Relaxed structures from a DFT study of these cases:
- atomic H on the Pd(100) surface; 1.6 H atoms/nm²
- subsurface interstitial H under the Pd(100) surface; 1.6 H atoms/nm²
- inward diffusion of H at the Pd(100) surface; 1.6 H atoms/nm²
- outward diffusion of H at the Pd(100) surface; 1.6 H atoms/nm²
- the transition state for diffusion of H into the Pd(100) surface; 1.6 H atoms/nm²

They can include metastable forms, forms that only their symmetry keeps from distorting, and reference structures, such as a clean host or a free molecule. Many lattices were held, and may come from another functional. Learned potentials proposed many of the starting structures, and made any amorphous part.

A slab (1 H and 48 Pd atoms), relaxed in rev-vdW-DF2 with the first 16 atoms held:
49
Lattice="7.8173 0 0 0 7.8173 0 0 0 23.3" pbc="T T F"
Pd 0 0 5.5
Pd 3.909 0 5.5
Pd 1.954 1.954 5.5
Pd 5.863 1.954 5.5
Pd 0 3.909 5.5
Pd 3.909 3.909 5.5
Pd 1.954 5.863 5.5
Pd 5.863 5.863 5.5
Pd 1.954 0 7.454
Pd 5.863 0 7.454
Pd 0 1.954 7.454
Pd 3.909 1.954 7.454
Pd 1.954 3.909 7.454
Pd 5.863 3.909 7.454
Pd 0 5.863 7.454
Pd 3.909 5.863 7.454
Pd 0 0 9.401
Pd 3.909 0 9.398
Pd 1.953 1.956 9.404
Pd 5.865 1.956 9.403
Pd 0 3.909 9.406
Pd 3.909 3.909 9.401
Pd 1.953 5.861 9.404
Pd 5.865 5.862 9.404
Pd 1.955 0.001 11.357
Pd 5.863 0.001 11.357
Pd 0 1.951 11.359
Pd 3.909 1.954 11.357
Pd 1.958 3.909 11.359
Pd 5.86 3.909 11.359
Pd 0 5.867 11.359
Pd 3.909 5.864 11.357
Pd 0 0 13.329
Pd 3.909 0 13.284
Pd 1.95 1.959 13.309
Pd 5.867 1.959 13.308
Pd 0 3.909 13.311
Pd 3.909 3.909 13.329
Pd 1.95 5.858 13.308
Pd 5.867 5.859 13.308
Pd 0 1.955 15.249
Pd 1.954 3.909 15.249
Pd 5.862 3.908 15.249
Pd 7.816 5.862 15.249
Pd 5.85 0 15.263
Pd 3.908 1.942 15.264
Pd 3.909 5.875 15.263
Pd 1.967 7.816 15.264
H 3.899 0.009 15.688

A slab (1 H and 48 Pd atoms), relaxed in rev-vdW-DF2 with the first 16 atoms held:
49
Lattice="7.8173 0 0 0 7.8173 0 0 0 23.3" pbc="T T F"
Pd 0 0 5.5
Pd 3.909 0 5.5
Pd 1.954 1.954 5.5
Pd 5.863 1.954 5.5
Pd 0 3.909 5.5
Pd 3.909 3.909 5.5
Pd 1.954 5.863 5.5
Pd 5.863 5.863 5.5
Pd 1.954 0 7.454
Pd 5.863 0 7.454
Pd 0 1.954 7.454
Pd 3.909 1.954 7.454
Pd 1.954 3.909 7.454
Pd 5.863 3.909 7.454
Pd 0 5.863 7.454
Pd 3.909 5.863 7.454
Pd 0.002 0.001 9.403
Pd 3.907 0.001 9.406
Pd 1.956 1.953 9.405
Pd 5.862 1.953 9.403
Pd -0.001 3.909 9.398
Pd 3.908 3.907 9.403
Pd 1.955 5.864 9.403
Pd 5.864 5.862 9.398
Pd 3.913 1.957 11.361
Pd 7.815 1.96 11.354
Pd 1.948 3.91 11.354
Pd 5.867 3.911 11.363
Pd 3.916 5.859 11.354
Pd 7.815 5.859 11.363
Pd 1.951 7.813 11.361
Pd 5.867 7.81 11.354
Pd 3.909 -0.001 13.301
Pd 1.955 1.953 13.301
Pd 5.865 1.954 13.31
Pd 0.001 3.908 13.321
Pd 3.911 3.908 13.312
Pd 1.954 5.861 13.311
Pd 5.864 5.861 13.319
Pd 0.001 7.815 13.312
Pd 1.957 0 15.242
Pd 5.858 0.006 15.244
Pd 0.007 1.945 15.245
Pd 3.908 1.951 15.241
Pd 1.964 3.901 15.245
Pd 3.902 5.868 15.244
Pd 5.856 3.898 15.283
Pd 0.01 5.87 15.284
H 6.847 4.878 16.294

A slab (1 H and 48 Pd atoms), relaxed in rev-vdW-DF2 with the first 16 atoms held:
49
Lattice="7.8173 0 0 0 7.8173 0 0 0 23.3" pbc="T T F"
Pd 0 0 5.5
Pd 3.909 0 5.5
Pd 1.954 1.954 5.5
Pd 5.863 1.954 5.5
Pd 0 3.909 5.5
Pd 3.909 3.909 5.5
Pd 1.954 5.863 5.5
Pd 5.863 5.863 5.5
Pd 1.954 0 7.454
Pd 5.863 0 7.454
Pd 0 1.954 7.454
Pd 3.909 1.954 7.454
Pd 1.954 3.909 7.454
Pd 5.863 3.909 7.454
Pd 0 5.863 7.454
Pd 3.909 5.863 7.454
Pd 3.91 0.001 9.399
Pd 1.954 1.956 9.403
Pd 5.862 1.954 9.398
Pd 0.002 3.911 9.406
Pd 3.908 3.91 9.403
Pd 1.954 5.862 9.405
Pd 5.865 5.863 9.403
Pd 0.002 7.816 9.403
Pd 1.961 0.003 11.354
Pd 5.861 0.004 11.363
Pd 3.913 1.952 11.363
Pd 7.811 1.952 11.355
Pd 1.959 3.906 11.36
Pd 5.86 3.902 11.355
Pd 3.912 5.87 11.354
Pd 7.814 5.867 11.36
Pd 3.909 0 13.32
Pd 7.816 0 13.312
Pd 1.955 1.954 13.309
Pd 5.864 1.955 13.319
Pd 0.001 3.91 13.301
Pd 3.909 3.908 13.312
Pd 1.954 5.863 13.301
Pd 5.863 5.864 13.309
Pd 0.008 1.961 15.244
Pd 1.953 3.909 15.24
Pd 5.87 3.917 15.244
Pd 0.001 5.861 15.241
Pd 3.903 5.854 15.242
Pd 1.946 7.812 15.242
Pd 3.9 1.964 15.284
Pd 5.873 7.808 15.283
H 4.937 1.028 16.288

A slab (1 H and 48 Pd atoms), relaxed in rev-vdW-DF2 with the first 16 atoms held:
49
Lattice="7.8173 0 0 0 7.8173 0 0 0 23.3" pbc="T T F"
Pd 0 0 5.5
Pd 3.909 0 5.5
Pd 1.954 1.954 5.5
Pd 5.863 1.954 5.5
Pd 0 3.909 5.5
Pd 3.909 3.909 5.5
Pd 1.954 5.863 5.5
Pd 5.863 5.863 5.5
Pd 1.954 0 7.454
Pd 5.863 0 7.454
Pd 0 1.954 7.454
Pd 3.909 1.954 7.454
Pd 1.954 3.909 7.454
Pd 5.863 3.909 7.454
Pd 0 5.863 7.454
Pd 3.909 5.863 7.454
Pd 0 0.002 9.401
Pd 3.909 0 9.404
Pd 1.953 1.955 9.404
Pd 5.865 1.954 9.4
Pd 0 3.908 9.404
Pd 3.906 3.908 9.4
Pd 1.954 5.861 9.4
Pd 5.863 5.863 9.403
Pd 5.867 0.003 11.358
Pd 0.001 1.955 11.364
Pd 3.912 1.956 11.353
Pd 1.954 3.908 11.364
Pd 5.86 3.906 11.354
Pd 0.002 5.866 11.354
Pd 3.905 5.859 11.358
Pd 1.953 7.813 11.353
Pd 0 0.002 13.318
Pd 3.909 0 13.296
Pd 1.975 1.934 13.317
Pd 5.865 1.954 13.32
Pd 3.907 3.909 13.318
Pd 7.799 3.928 13.318
Pd 1.956 5.862 13.32
Pd 5.864 5.863 13.294
H 0.98 2.931 14.487
Pd 3.94 5.892 15.248
Pd 5.836 7.789 15.248
Pd 3.928 1.939 15.259
Pd 5.845 3.925 15.258
Pd 7.802 5.881 15.258
Pd 1.971 7.798 15.259
Pd 7.731 1.867 15.381
Pd 2.044 3.997 15.38

A slab (1 H and 48 Pd atoms), relaxed in rev-vdW-DF2 with the first 16 atoms held:
49
Lattice="7.8173 0 0 0 7.8173 0 0 0 23.3" pbc="T T F"
Pd 0 0 5.5
Pd 3.909 0 5.5
Pd 1.954 1.954 5.5
Pd 5.863 1.954 5.5
Pd 0 3.909 5.5
Pd 3.909 3.909 5.5
Pd 1.954 5.863 5.5
Pd 5.863 5.863 5.5
Pd 1.954 0 7.454
Pd 5.863 0 7.454
Pd 0 1.954 7.454
Pd 3.909 1.954 7.454
Pd 1.954 3.909 7.454
Pd 5.863 3.909 7.454
Pd 0 5.863 7.454
Pd 3.909 5.863 7.454
Pd 1.955 1.955 9.401
Pd 5.862 1.954 9.401
Pd 0 3.91 9.402
Pd 3.909 3.91 9.403
Pd 1.956 5.863 9.403
Pd 5.862 5.863 9.403
Pd 0 7.816 9.402
Pd 3.909 7.816 9.403
Pd 0 1.955 11.345
Pd 3.909 1.954 11.357
Pd 1.957 3.911 11.361
Pd 5.86 3.911 11.361
Pd 0 5.863 11.356
Pd 3.909 5.863 11.365
Pd 1.957 7.815 11.361
Pd 5.86 7.815 11.361
Pd 3.908 0 13.317
Pd 1.97 1.955 13.332
Pd 5.846 1.955 13.332
Pd 0 3.924 13.331
Pd 3.908 3.908 13.317
Pd 1.954 5.863 13.315
Pd 5.863 5.863 13.315
Pd 0 7.802 13.33
H 7.814 1.946 13.647
Pd 3.908 1.955 15.273
Pd 1.97 3.927 15.267
Pd 5.846 3.927 15.267
Pd 0 5.863 15.271
Pd 3.908 5.863 15.259
Pd 1.97 7.8 15.267
Pd 5.846 7.8 15.267
Pd 0 1.955 15.389

A slab (1 H and 48 Pd atoms), relaxed in rev-vdW-DF2 with the first 16 atoms held:
49
Lattice="7.8173 0 0 0 7.8173 0 0 0 23.3" pbc="T T F"
Pd 0 0 5.5
Pd 3.909 0 5.5
Pd 1.954 1.954 5.5
Pd 5.863 1.954 5.5
Pd 0 3.909 5.5
Pd 3.909 3.909 5.5
Pd 1.954 5.863 5.5
Pd 5.863 5.863 5.5
Pd 1.954 0 7.454
Pd 5.863 0 7.454
Pd 0 1.954 7.454
Pd 3.909 1.954 7.454
Pd 1.954 3.909 7.454
Pd 5.863 3.909 7.454
Pd 0 5.863 7.454
Pd 3.909 5.863 7.454
Pd 0 0 9.391
Pd 3.909 0 9.405
Pd 1.962 1.961 9.405
Pd 5.856 1.961 9.405
Pd 0 3.909 9.405
Pd 3.909 3.908 9.41
Pd 1.962 5.856 9.406
Pd 5.856 5.856 9.406
Pd 1.982 0 11.377
Pd 5.835 0 11.377
Pd 0 1.982 11.376
Pd 3.909 1.96 11.379
Pd 1.96 3.908 11.379
Pd 5.857 3.908 11.379
Pd 0 5.835 11.377
Pd 3.909 5.856 11.379
H 7.81 7.806 11.378
Pd 3.909 0 13.344
Pd 1.96 1.96 13.345
Pd 5.857 1.96 13.346
Pd 0 3.908 13.343
Pd 3.909 3.908 13.339
Pd 1.96 5.857 13.345
Pd 5.857 5.857 13.345
Pd 0 0.001 13.362
Pd 1.96 -0.001 15.281
Pd 5.858 0 15.281
Pd 0 1.96 15.281
Pd 3.908 1.956 15.281
Pd 1.956 3.909 15.281
Pd 5.861 3.908 15.281
Pd 0 5.857 15.28
Pd 3.909 5.86 15.281

A slab (1 H and 48 Pd atoms), relaxed in rev-vdW-DF2 with the first 16 atoms held:
49
Lattice="7.8173 0 0 0 7.8173 0 0 0 23.3" pbc="T T F"
Pd 0 0 5.5
Pd 3.909 0 5.5
Pd 1.954 1.954 5.5
Pd 5.863 1.954 5.5
Pd 0 3.909 5.5
Pd 3.909 3.909 5.5
Pd 1.954 5.863 5.5
Pd 5.863 5.863 5.5
Pd 1.954 0 7.454
Pd 5.863 0 7.454
Pd 0 1.954 7.454
Pd 3.909 1.954 7.454
Pd 1.954 3.909 7.454
Pd 5.863 3.909 7.454
Pd 0 5.863 7.454
Pd 3.909 5.863 7.454
Pd 0.003 0.003 9.408
Pd 3.898 0.002 9.397
Pd 1.954 1.954 9.407
Pd 5.861 1.964 9.397
Pd 0.003 3.898 9.397
Pd 3.909 3.909 9.407
Pd 1.964 5.86 9.397
Pd 5.859 5.859 9.407
Pd 5.818 0.045 11.332
Pd 0.046 5.817 11.332
Pd 1.963 0.004 11.376
Pd 0.005 1.962 11.375
Pd 3.898 1.964 11.376
Pd 1.965 3.897 11.376
Pd 5.858 3.9 11.376
Pd 3.901 5.857 11.375
H 6.839 6.836 12.365
Pd 3.903 0 13.346
Pd 1.962 1.961 13.347
Pd 5.861 1.96 13.347
Pd 0.002 3.902 13.346
Pd 3.902 3.9 13.347
Pd 1.961 5.86 13.347
Pd 0.044 0.043 13.392
Pd 5.819 5.818 13.394
Pd 1.974 0.007 15.308
Pd 5.854 0.008 15.287
Pd 0.008 1.973 15.308
Pd 3.908 1.954 15.288
Pd 1.956 3.906 15.288
Pd 5.856 3.888 15.308
Pd 0.01 5.853 15.287
Pd 3.889 5.855 15.308
